Relaxed point defects in Ag3AsO4 (P-43n)

Each is one defect in a periodic cell, named by the atoms that it adds and removes. Nearby atoms may have rearranged, and its site needn't be the most stable one. Unless it was free, the lattice is the bulk crystal's, which may come from another functional.

One interstitial O atom (Ag24As8O33, charge -2), loosely relaxed in r2SCAN:
65
Lattice="6.1396 -6.1396 -6.1396 6.1396 6.1396 -6.1396 6.1396 -6.1396 6.1396" pbc="T T T"
Ag 12.099 -1.48 -9.34
O 14.368 -3.838 -8.178
O 10.027 -2.151 -8.153
O 8.37 2.024 -8.162
Ag 9.193 -0.079 -7.962
O 13.117 -1.043 -7.322
O 11.863 -4.876 -7.132
O 7.094 -1.087 -7.079
O 11.203 0.982 -6.973
Ag 7.649 -3.135 -6.297
O 9.233 -4.651 -6.189
As 12.249 -0.117 -6.177
As 12.4 -6.101 -6.089
Ag 13.893 -3.128 -6.081
Ag 7.461 3.114 -6.144
Ag 10.605 -3.09 -5.934
O 11.322 -1.128 -5.159
O 7.085 1.009 -5.247
O 6.694 -5.012 -5.086
O 5.187 -1.05 -5.016
O 13.305 -5.32 -4.857
Ag 15.448 -6.043 -4.753
Ag 9.073 -6.032 -4.523
Ag 9.188 -0.059 -4.464
O 8.245 -8.101 -4.082
O 4.117 -3.922 -4.075
O 10.045 2.05 -4.126
O 4.248 2.182 -4.084
O 14.23 -2.166 -4.018
O 8.276 -2.097 -3.985
O 10.335 -4.075 -3.654
Ag 12.396 -7.496 -3.194
As 9.22 -9.109 -3.115
As 3.068 -3.039 -3.066
Ag 6.28 1.252 -3.121
Ag 12.211 -1.422 -2.97
Ag 6.089 -4.642 -2.935
As 9.218 -3.04 -2.913
Ag 6.199 -1.656 -2.926
Ag 12.376 -4.4 -2.831
O 10.36 -8.21 -2.212
O 4.001 -2 -2.085
O 8.142 -4.005 -1.978
O 10.112 -1.964 -1.922
Ag 3.344 0.089 -1.666
Ag 9.088 -6.215 -1.535
Ag 9.1 0.154 -1.544
O 11.259 0.906 -1.192
O 11.164 -5.365 -0.967
O 1.027 -0.951 -0.909
O 7.246 -1.026 -0.873
Ag 10.776 -9.251 -0.096
Ag 10.698 -3.192 -0.073
As 12.195 0.023 -0.055
As 12.236 -6.239 0.029
Ag 4.863 -3.03 -0.021
Ag 7.734 -3.17 0.11
O 5.095 -0.946 0.824
O 7.207 -5.385 0.926
O 11.202 -1.047 0.863
Ag 9.275 -6.141 1.508
O 8.32 -2.019 1.975
Ag 6.018 -4.321 2.827
As 9.209 -3.106 2.964
O 8.099 -4.249 3.543

One interstitial Ag atom (Ag25As8O32, charge +1), relaxed in r2SCAN:
65
Lattice="6.1396 -6.1396 -6.1396 6.1396 6.1396 -6.1396 6.1396 -6.1396 6.1396" pbc="T T T"
Ag 12.183 -2.082 -9.486
O 10.318 -2.136 -8.323
O 8.307 -4.06 -8.183
O 14.497 -4.034 -8.203
Ag 9.232 -0.069 -7.469
O 11.221 0.846 -7.102
Ag 7.324 3.072 -6.256
Ag 11.087 -3.083 -6.19
Ag 14.239 -3.127 -6.165
Ag 8.065 -2.962 -6.184
As 12.308 -0.05 -6.148
O 11.21 -6.996 -5.258
O 7.239 -5.111 -5.252
O 17.403 -6.953 -5.174
Ag 9.407 -5.719 -5.239
O 13.353 -5.213 -5.16
O 5.305 -1.056 -5.166
O 7.12 1.06 -5.223
O 11.431 -1.102 -5.12
Ag 15.388 -6.063 -4.851
Ag 9.252 -0.028 -4.541
O 10.15 2.039 -4.209
O 8.354 -2.079 -4.112
O 8.169 3.998 -4.096
O 14.364 -8.192 -4.026
O 4.245 -4.003 -3.988
O 10.377 -3.989 -3.938
Ag 12.326 -7.875 -3.207
Ag 7.758 -6.143 -3.152
As 3.122 -3.074 -3.103
Ag 6.208 -1.374 -3.098
Ag 12.343 -1.428 -3.064
Ag 6.24 1.349 -3.148
Ag 12.364 -4.383 -3.026
As 9.289 -3.038 -3.041
Ag 6.076 -4.065 -2.756
O 10.33 -8.217 -2.302
O 14.397 -4.089 -2.175
O 8.236 -4.028 -2.12
O 3.997 -2.032 -2.048
O 10.168 -2.024 -1.979
Ag 3.078 0.009 -1.757
Ag 9.244 0.04 -1.65
O 11.396 -11.175 -1.065
O 13.327 -7.057 -1.083
O 5.344 1.067 -1.096
O 7.215 -7.118 -0.998
Ag 9.37 -6.456 -1.015
O 11.211 -5.233 -0.981
O 7.126 -1.073 -1.007
O 13.221 -1.013 -1.008
As 12.324 -6.137 -0.059
As 12.306 -12.209 -0.045
Ag 11.112 -9.187 -0.04
Ag 7.337 -3.07 0.034
Ag 10.446 -3.058 0.002
Ag 4.331 -3.039 -0.044
As 6.207 0.012 -0.047
O 7.109 -5.119 0.946
Ag 9.236 -6.15 1.667
O 8.334 -8.24 1.972
O 10.133 -4.084 1.986
Ag 6.17 -4.67 2.999
As 3.121 -3.079 2.976
As 9.225 -3.072 3.039

One interstitial As atom (Ag24As9O32, charge +3), loosely relaxed in r2SCAN:
65
Lattice="6.1396 -6.1396 -6.1396 6.1396 6.1396 -6.1396 6.1396 -6.1396 6.1396" pbc="T T T"
Ag 12.26 -1.219 -9.254
O 10.126 -1.955 -8.181
O 8.161 1.985 -8.063
Ag 9.19 -0.007 -7.848
O 13.115 -0.976 -7.214
O 11.255 -5.012 -6.757
As 6.174 -6.055 -6.155
Ag 13.886 -3.075 -6.211
Ag 8.004 -3.03 -6.111
As 12.331 -6.102 -6.002
Ag 10.964 -2.97 -6.009
Ag 8.034 2.636 -5.968
O 5.334 5.029 -5.274
O 11.191 -0.914 -5.197
O 7.145 -5.139 -5.126
O 7.142 0.794 -5.115
O 5.035 -0.981 -5.006
O 13.352 -5.246 -4.948
Ag 9.148 -0.175 -4.871
Ag 15.521 -6.145 -4.697
Ag 9.252 -6.066 -4.484
O 8.226 3.927 -4.194
O 13.943 -2.306 -4.065
O 10.057 -4.043 -3.95
O 7.959 -2.208 -3.973
O 10.176 1.952 -3.915
O 4.082 2.13 -3.932
As 15.324 -9.086 -3.055
As 15.039 -3.173 -3.127
Ag 12.006 -1.768 -3.075
Ag 6.107 1.986 -3.099
As 9.171 3.01 -3.054
Ag 12.248 -7.58 -3.03
Ag 12.106 -4.707 -3.024
Ag 6.104 -4.432 -3.041
As 9.058 -3.049 -2.985
Ag 6.111 -1.04 -3.012
Ag 3.705 0.464 -2.232
O 14.33 -10.116 -2.099
O 10.044 -1.986 -2.078
O 3.53 -1.915 -2.125
O 8.06 2.101 -2.109
O 10.034 -8.2 -2.046
O 8.178 -4.05 -1.895
Ag 9.123 -6.144 -1.685
Ag 9.158 0.08 -1.481
O 1.149 -0.82 -1.125
O 13.03 -7.297 -0.965
O 7.042 -0.871 -1.025
O 11.311 0.956 -1.044
O 11.227 -5.154 -0.871
O 5.184 -4.952 -0.885
As 2.797 -1.321 -0.553
Ag 11.117 -3.103 -0.062
Ag 10.702 -9.216 -0.025
As 12.184 -6.235 0.046
As 6.112 -6.1 -0.008
Ag 8.133 -3.048 0.06
Ag 5.229 -3.094 0.227
O 7.202 -5.311 1.046
O 5.207 -1.071 1.042
Ag 9.138 -6.274 1.174
O 8.245 -2.028 1.999
O 10.124 -10.076 2.146
Ag 6.163 -4.368 3.001

Ag in place of one O atom (Ag25As8O31, charge +1), relaxed in r2SCAN:
64
Lattice="6.1396 -6.1396 -6.1396 6.1396 6.1396 -6.1396 6.1396 -6.1396 6.1396" pbc="T T T"
O 10.244 2.003 -10.063
Ag 12.234 -1.151 -9.374
O 10.192 -2.048 -8.369
O 14.193 -3.979 -8.294
Ag 9.106 -0.007 -7.481
O 13.176 -0.912 -7.32
O 11.087 0.884 -7.003
Ag 11.157 -3.158 -6.286
Ag 8.195 -2.729 -6.333
Ag 14.195 -3.099 -6.215
As 12.221 -0.085 -6.159
Ag 7.726 3.034 -6.156
O 13.238 -5.215 -5.237
O 11.351 -1.222 -5.218
O 7.023 0.976 -5.209
Ag 7.487 -4.832 -4.77
Ag 15.315 -6.136 -4.579
Ag 9.137 -0.05 -4.409
O 8.288 -2.156 -4.234
O 14.427 -2.151 -4.213
O 10.086 1.936 -4.069
Ag 9.615 -6.331 -4.036
O 10.144 -4.202 -4.004
Ag 12.281 -7.602 -3.161
Ag 6.012 -1.111 -3.157
Ag 12.231 -4.426 -3.123
As 9.205 -3.075 -3.102
As 15.3 -3.1 -3.078
Ag 12.283 -1.381 -3.143
Ag 6.048 1.914 -3.104
As 9.188 3.027 -3.108
Ag 5.946 -4.04 -2.697
O 14.213 -4.062 -2.177
O 8.073 -4 -2.19
O 14.261 -10.04 -2.053
O 10.226 -8.353 -2.103
O 10.159 -2.097 -2.125
O 3.925 -2.094 -2.049
Ag 9.148 0.021 -1.381
O 13.162 -6.989 -1.181
O 7.075 -0.927 -1.22
Ag 9.114 -6.273 -1.103
O 13.162 -1.075 -1.117
Ag 2.926 -0.036 -1.139
O 11.189 0.892 -1.092
O 11.051 -5.21 -0.928
O 4.978 0.901 -0.929
As 12.191 -6.146 -0.052
Ag 7.868 -3.143 -0.071
As 6.13 -0.056 -0.087
As 12.231 -0.05 -0.065
Ag 11.122 -9.349 -0.036
Ag 4.79 -3.172 0.004
Ag 10.902 -3.133 -0.012
O 11.356 -7.297 0.909
O 5.274 -1.185 0.874
O 11.188 -1.101 0.85
O 7.058 -5.24 0.957
Ag 9.17 -6.214 1.925
O 8.218 -2.16 1.916
O 2.212 -2.026 1.994
O 10.11 -4.208 2.136
Ag 6.12 -4.572 3.017
As 9.172 -3.065 3.009

Ag in place of one O atom (Ag25As8O31, charge +3), relaxed in r2SCAN:
64
Lattice="6.1396 -6.1396 -6.1396 6.1396 6.1396 -6.1396 6.1396 -6.1396 6.1396" pbc="T T T"
Ag 12.286 -1.258 -9.315
O 10.202 -2.01 -8.306
Ag 9.146 0.057 -7.392
O 11.15 0.88 -7.085
O 11.118 -5.259 -7.001
Ag 11.091 -3.145 -6.256
Ag 8.171 -2.649 -6.27
Ag 14.047 -3.064 -6.202
As 12.242 -0.046 -6.144
Ag 7.581 3.061 -6.134
O 13.271 -5.245 -5.204
O 11.377 -1.187 -5.197
O 5.29 -1.144 -5.231
O 7.063 1.018 -5.203
Ag 7.65 -4.878 -4.841
Ag 15.332 -6.137 -4.679
Ag 9.216 -0.015 -4.407
O 8.271 -2.077 -4.159
O 8.369 -8.152 -4.07
O 10.166 1.998 -4.105
Ag 9.717 -6.348 -3.958
O 10.104 -4.159 -4.018
O 4.117 -4.098 -4.026
O 4 1.957 -3.921
Ag 6.04 -1.139 -3.167
As 15.321 -9.179 -3.063
Ag 12.327 -7.517 -3.14
Ag 12.235 -4.441 -3.136
As 15.34 -3.084 -3.113
As 9.196 -3.04 -3.063
Ag 12.309 -1.433 -3.118
Ag 6.101 1.863 -3.06
Ag 5.993 -4.124 -2.795
O 14.25 -4.028 -2.2
O 10.328 -8.371 -2.083
O 8.08 -3.959 -2.131
O 4.046 -2.142 -2.074
O 10.204 -2.094 -2.097
O 8.155 2.109 -2.131
O 14.248 -9.989 -1.986
Ag 9.164 -0.017 -1.371
O 13.227 -6.915 -1.2
O 7.092 -0.9 -1.243
O 11.206 0.847 -1.172
O 7.128 -7.031 -1.096
O 13.177 -1.11 -1.063
Ag 2.947 -0.065 -1.135
Ag 9.143 -6.168 -1.048
O 11.093 -5.167 -0.932
As 12.226 -6.109 -0.051
As 6.145 -0.086 -0.057
As 12.24 -0.019 -0.062
Ag 10.819 -9.331 -0.03
Ag 4.363 -3.149 -0.031
Ag 7.893 -3.102 -0.027
Ag 10.837 -3.094 0.064
O 5.366 -1.274 0.903
O 11.186 -1.029 0.891
O 7.016 -5.138 0.988
O 8.317 -8.214 1.951
Ag 9.192 -6.157 1.964
O 8.229 -2.154 1.957
Ag 6.184 -4.73 3.057
As 3.111 -3.109 3.058

As in place of one O atom (Ag24As9O31, charge +3), loosely relaxed in r2SCAN:
64
Lattice="6.1396 -6.1396 -6.1396 6.1396 6.1396 -6.1396 6.1396 -6.1396 6.1396" pbc="T T T"
Ag 12.173 -1.182 -9.341
O 14.253 -3.989 -8.252
O 10.075 -2.08 -8.181
Ag 9.261 0.016 -7.968
O 7.172 -0.971 -7.102
O 10.998 -5.262 -6.851
Ag 11.134 -3.121 -6.2
Ag 14.093 -2.993 -6.203
Ag 7.957 -2.921 -6.244
Ag 7.602 3.012 -6.156
As 12.221 -6.178 -6.053
As 6.182 -0.036 -6.054
O 11.356 -1.072 -5.356
O 13.268 -5.142 -5.196
O 5.304 -1.129 -5.059
O 7.134 1.011 -5.116
O 11.443 -7.264 -4.979
As 7.477 -4.988 -4.975
Ag 15.277 -6.131 -4.737
Ag 9.267 -0.025 -4.418
O 8.496 -2.117 -4.273
Ag 9.457 -6.293 -4.192
O 14.381 -2.14 -4.14
O 10.135 2 -4.071
O 4.177 -4.039 -4.015
O 10.257 -4.26 -3.783
O 4.06 1.943 -3.844
Ag 12.234 -1.435 -3.267
As 3.095 -3.061 -3.087
As 9.271 -3.055 -3.053
As 9.213 3.05 -3.084
Ag 12.422 -7.375 -2.975
Ag 12.34 -4.362 -2.99
Ag 6.097 -4.294 -2.972
Ag 6.125 -1.104 -3.037
Ag 6.093 1.919 -2.968
O 10.245 -8.305 -2.099
O 14.386 -4.102 -2.149
O 8.054 -3.824 -2.101
O 10.236 -2.055 -2.078
O 3.969 -2.02 -2.059
O 14.17 -10.116 -2.039
Ag 9.031 -0.039 -1.499
O 7.103 -6.949 -1.274
Ag 9.215 -6.201 -1.169
O 13.144 -1.093 -1.173
O 6.978 -0.957 -1.051
O 11.117 0.869 -1.135
O 5.12 -5.031 -0.991
Ag 2.907 -0.149 -1.014
O 11.214 -5.279 -0.875
As 12.128 -0.113 -0.169
Ag 10.949 -9.264 -0.068
As 6.144 -6.087 -0.123
Ag 10.822 -3.222 0.044
Ag 7.942 -3.093 -0.012
Ag 4.413 -3.024 0.013
O 11.184 -1.098 0.893
O 7.146 -5.217 0.951
Ag 9.238 -6.198 1.768
O 8.253 -2.194 1.97
O 2.173 -2.042 2.021
Ag 6.123 -4.549 2.935
As 9.147 -3.106 3.099
